Relaxed structures: P4/nmm ThOSe(001) on F-43m GaAs(100)

2 cells of ThOSe(001) on 2 of GaAs(100), with [1-10] along [001]; the film is strained by −0.9% and −0.9% in the plane and +1.2% along its normal. The learned potential PET-MAD placed the film on the substrate, for up to three pairs of terminations. DFT then relaxed up to 6 Å on each side of the interface, with the rest of the substrate held and the rest of the film rigid, and the same atoms of each slab alone.

The interface (16 As, 16 Ga, 16 O, 16 Se and 16 Th atoms), relaxed in r2SCAN+rVV10:
80
Lattice="3.9949 3.9949 0 -3.9949 3.9949 0 0 0 64" pbc="T T F"
Ga -3.994 3.994 7.587
As -0.006 2.286 7.682
As -0.003 5.702 7.682
Ga 1.994 1.995 9.189
Ga 1.993 5.991 9.188
As -2 3.992 10.637
As 1.999 3.991 10.636
Ga 0 0 12.044
Ga 0 3.995 12.044
As 0 1.998 13.457
As 0 5.992 13.457
Ga -1.998 1.998 14.869
Ga 1.998 1.998 14.869
As -1.998 3.995 16.282
As 1.997 3.995 16.282
Ga 0 0 17.694
Ga 0 3.995 17.694
As 0 1.998 19.107
As 0 5.992 19.107
Ga -1.998 1.998 20.519
Ga 1.998 1.998 20.519
As -1.998 3.995 21.931
As 1.997 3.995 21.931
Ga 0 3.994 23.334
Ga 0 7.989 23.357
As -0.001 2.013 24.755
As -0.001 5.974 24.754
Ga 1.996 1.996 26.186
Ga 1.996 5.991 26.186
As -2.292 3.994 27.638
As 2.286 3.993 27.639
Ga -0.003 3.996 28.046
Se -0.003 2.048 29.903
Se -0.003 5.946 29.903
Th -2 3.997 31.151
Th 1.993 3.997 31.151
O -0.003 0.003 32.455
O 1.994 2 32.486
O -0.003 3.998 32.505
O 1.994 5.995 32.486
Th -0.004 2.004 33.824
Th -0.003 5.992 33.824
Se -2.001 3.998 35.054
Se 1.994 3.998 35.054
Se -0.003 2.001 37.01
Se -0.003 5.995 37.01
Th -2.001 3.998 38.253
Th 1.994 3.998 38.253
O -0.003 0.003 39.596
O -2.001 2.001 39.594
O 1.994 2.001 39.594
O -0.003 3.998 39.596
Th -0.003 2 40.936
Th -0.003 5.995 40.936
Se -2.001 3.998 42.178
Se 1.994 3.998 42.178
Se -0.003 2.001 44.134
Se -0.003 5.995 44.134
Th -2.001 3.998 45.377
Th 1.994 3.998 45.377
O -0.003 0.003 46.72
O -2.001 2.001 46.718
O 1.994 2.001 46.718
O -0.003 3.998 46.72
Th -0.003 2 48.061
Th -0.003 5.995 48.061
Se -2.001 3.998 49.303
Se 1.994 3.998 49.303
Se -0.003 2.001 51.259
Se -0.003 5.995 51.259
Th -2.003 3.999 52.476
Th 1.992 3.998 52.476
O 0 0.004 53.818
O -1.998 2.002 53.816
O 1.997 2.002 53.816
O 0 3.999 53.818
Th -0.006 2.001 55.126
Th -0.006 5.996 55.126
Se -2.004 4.002 56.42
Se 1.991 4.002 56.42

The strained slab of P4/nmm ThOSe(001) alone (16 O, 16 Se and 16 Th atoms), relaxed in r2SCAN+rVV10:
48
Lattice="3.9949 3.9949 0 -3.9949 3.9949 0 0 0 40.32" pbc="T T F"
Se -0.004 2.002 6.83
Se -0.004 5.997 6.83
Th -2.002 4 8.157
Th 1.993 4 8.157
O -0.004 0.004 9.488
O -2.002 2.002 9.488
O 1.993 2.002 9.488
O -0.004 3.999 9.488
Th -0.005 2.002 10.824
Th -0.005 5.997 10.824
Se -2.002 3.999 12.059
Se 1.993 3.999 12.059
Se -0.005 2.002 14.015
Se -0.005 5.997 14.015
Th -2.002 3.999 15.258
Th 1.993 3.999 15.258
O -2.002 2.002 16.599
O 1.993 2.002 16.599
O -0.005 3.999 16.601
O 3.99 3.999 16.601
Th -0.005 2.001 17.941
Th -0.005 5.996 17.941
Se -2.002 3.999 19.183
Se 1.993 3.999 19.183
Se -0.005 2.002 21.139
Se -0.005 5.997 21.139
Th -2.002 3.999 22.382
Th 1.993 3.999 22.382
O -2.002 2.002 23.723
O 1.993 2.002 23.723
O -0.005 3.999 23.726
O 3.99 3.999 23.726
Th -0.005 2.001 25.066
Th -0.005 5.996 25.066
Se -2.002 3.999 26.308
Se 1.993 3.999 26.308
Se -0.005 2.002 28.264
Se -0.005 5.997 28.264
Th -2.004 4 29.481
Th 1.991 4 29.481
O -0.001 0.005 30.823
O -2 2.003 30.821
O 1.995 2.003 30.821
O -0.001 4 30.823
Th -0.007 2.002 32.131
Th -0.007 5.997 32.131
Se -2.005 4.003 33.425
Se 1.99 4.003 33.425

The interface (16 As, 16 Ga, 16 O, 16 Se and 16 Th atoms), relaxed in r2SCAN+rVV10:
80
Lattice="3.9949 3.9949 0 -3.9949 3.9949 0 0 0 64.8" pbc="T T F"
As 0.002 5.972 6.537
Ga -1.498 5.989 8.322
Ga 1.494 5.989 8.329
As -1.999 3.994 9.649
As 1.998 3.991 9.65
Ga 0 0.022 11.082
Ga -0.001 3.974 11.081
As 0 1.998 12.496
As 0 5.992 12.496
Ga -1.998 1.998 13.909
Ga 1.998 1.998 13.909
As -1.998 3.995 15.321
As 1.997 3.995 15.321
Ga 0 0 16.734
Ga 0 3.995 16.734
As 0 1.998 18.146
As 0 5.992 18.146
Ga -1.998 1.998 19.559
Ga 1.998 1.998 19.559
As -1.998 3.995 20.971
As 1.997 3.995 20.971
Ga 0 0 22.384
Ga 0 3.995 22.384
As -0.019 1.998 23.802
As 0.038 5.992 23.79
Ga -1.977 5.99 25.148
Ga 1.992 5.99 25.275
As 2.097 3.929 26.64
As -1.897 4.057 26.639
Ga 0.113 0.427 28.01
Ga 0.112 3.561 28.011
As -0.78 1.994 29.551
Se -2.121 4.021 31.645
Se 1.875 3.967 31.645
Th -0.114 1.997 32.906
Th -0.115 5.992 32.987
O 1.891 1.997 34.288
O -0.108 3.996 34.285
O 3.888 3.992 34.285
O 1.886 5.992 34.279
Th -2.104 3.994 35.619
Th 1.891 3.994 35.619
Se -0.103 1.996 36.861
Se -0.103 5.991 36.861
Se -2.1 3.994 38.817
Se 1.895 3.994 38.817
Th -0.103 1.997 40.06
Th -0.103 5.992 40.06
O 1.895 1.997 41.403
O -0.103 3.995 41.401
O 3.892 3.995 41.401
O 1.895 5.992 41.403
Th -2.1 3.994 42.744
Th 1.895 3.994 42.744
Se -0.103 1.996 43.986
Se -0.103 5.991 43.986
Se -2.1 3.994 45.942
Se 1.895 3.994 45.942
Th -0.103 1.997 47.185
Th -0.103 5.992 47.185
O 1.895 1.997 48.528
O -0.103 3.995 48.526
O 3.892 3.995 48.526
O 1.895 5.992 48.528
Th -2.1 3.994 49.868
Th 1.895 3.994 49.868
Se -0.103 1.996 51.11
Se -0.103 5.991 51.11
Se -2.1 3.994 53.066
Se 1.895 3.994 53.066
Th -0.105 1.997 54.284
Th -0.105 5.992 54.284
O 1.898 1.997 55.625
O -0.1 3.996 55.623
O 3.895 3.996 55.623
O 1.898 5.992 55.625
Th -2.103 3.995 56.934
Th 1.892 3.995 56.934
Se -0.106 2 58.227
Se -0.106 5.995 58.227
